Relaxed surfaces of UIrAl (P-62m)

Miller indices refer to the conventional cell with roughly a = 6.9 Å, c = 4.1 Å. A slab's termination, or an adsorbate's site, needn't be the most stable one. Unless it was free, the lattice is the bulk crystal's, which may come from another functional.

A (0001) slab (18 Al, 18 Ir and 18 U atoms), relaxed in r2SCAN with the first 26 atoms held:
54
Lattice="6.9633 0 0 0 12.0422 0 0 0 25.6026" pbc="T T F"
U 4.107 0 6.538
U 1.419 2.483 6.528
U 4.9 3.538 6.528
U 0.625 6.021 6.538
U 4.9 8.504 6.528
U 1.419 9.559 6.528
Ir 6.944 0 6.593
Ir 3.462 6.021 6.593
Ir 3.478 2.001 8.445
Ir 6.96 4.02 8.445
Ir 6.96 8.022 8.445
Ir 3.478 10.041 8.445
Al 1.641 0 8.508
Al 6.134 1.43 8.512
Al 2.652 4.591 8.512
Al 5.122 6.021 8.508
Al 2.652 7.451 8.512
Al 6.134 10.613 8.512
Ir 0.015 0 10.533
U 3.997 0 10.533
U 1.476 2.565 10.533
U 4.958 3.457 10.533
U 0.515 6.021 10.533
Ir 3.497 6.021 10.533
U 4.958 8.586 10.533
U 1.476 9.478 10.533
Ir 3.487 2.004 12.546
Ir 0.005 4.017 12.546
Ir 0.005 8.025 12.546
Ir 3.487 10.038 12.546
Al 1.621 0 12.575
Al 6.154 1.406 12.575
Al 2.673 4.615 12.575
Al 5.103 6.021 12.575
Al 2.673 7.427 12.575
Al 6.154 10.636 12.575
U 4.053 0 14.586
U 1.454 2.529 14.582
U 4.936 3.492 14.582
U 0.571 6.021 14.586
U 4.936 8.55 14.582
U 1.454 9.513 14.582
Ir 0.008 0 14.689
Ir 3.49 6.021 14.689
Ir 3.488 1.992 16.459
Ir 0.006 4.029 16.459
Ir 0.006 8.013 16.459
Ir 3.488 10.05 16.459
Al 1.78 0 16.614
Al 6.074 1.544 16.611
Al 2.593 4.477 16.611
Al 5.262 6.021 16.614
Al 2.593 7.565 16.611
Al 6.074 10.498 16.611

A (0001) slab with O added as an adsorbate (18 Al, 18 Ir, 1 O and 18 U atoms, net moment 0.8 μB), relaxed in r2SCAN with the first 28 atoms held:
55
Lattice="6.9633 0 0 0 12.0422 0 0 0 25.6026" pbc="T T F"
Al 1.775 0 6.485
Al 6.074 1.541 6.488
Al 2.592 4.48 6.488
Al 5.257 6.021 6.485
Al 2.592 7.562 6.488
Al 6.074 10.501 6.488
Ir 3.485 1.992 6.637
Ir 0.004 4.029 6.637
Ir 0.004 8.014 6.637
Ir 3.485 10.05 6.637
Ir 0.006 0 8.415
Ir 3.488 6.021 8.415
U 4.049 0 8.511
U 1.453 2.53 8.515
U 4.934 3.492 8.515
U 0.568 6.021 8.511
U 4.934 8.551 8.515
U 1.453 9.513 8.515
Al 1.624 0 10.533
Al 6.148 1.405 10.533
Ir 3.485 2.009 10.533
Ir 0.003 4.012 10.533
Al 2.666 4.616 10.533
Al 5.106 6.021 10.533
Al 2.666 7.426 10.533
Ir 0.003 8.03 10.533
Ir 3.485 10.033 10.533
Al 6.148 10.637 10.533
U 1.457 2.559 12.567
U 4.959 3.466 12.557
U 0.509 6.029 12.58
Ir 3.501 6.021 12.558
U 4.945 8.58 12.572
U 1.457 9.484 12.574
Ir 0.017 12.038 12.558
U 3.997 12.027 12.568
Ir 3.49 2.02 14.53
Al 1.648 0.013 14.588
Al 6.137 1.433 14.586
Al 2.65 4.58 14.585
Al 5.108 6.01 14.593
Al 2.636 7.44 14.582
Ir 3.455 10.031 14.638
Al 6.11 10.626 14.594
Ir 6.953 4.027 14.65
Ir 6.942 8.021 14.656
Ir 3.457 6.02 16.497
Ir 6.953 12.04 16.5
U 4.091 0.074 16.636
U 1.449 2.472 16.638
U 4.83 3.486 16.644
U 0.615 6.001 16.56
U 4.878 8.516 16.561
U 1.416 9.557 16.559
O 3.515 2.105 17.662
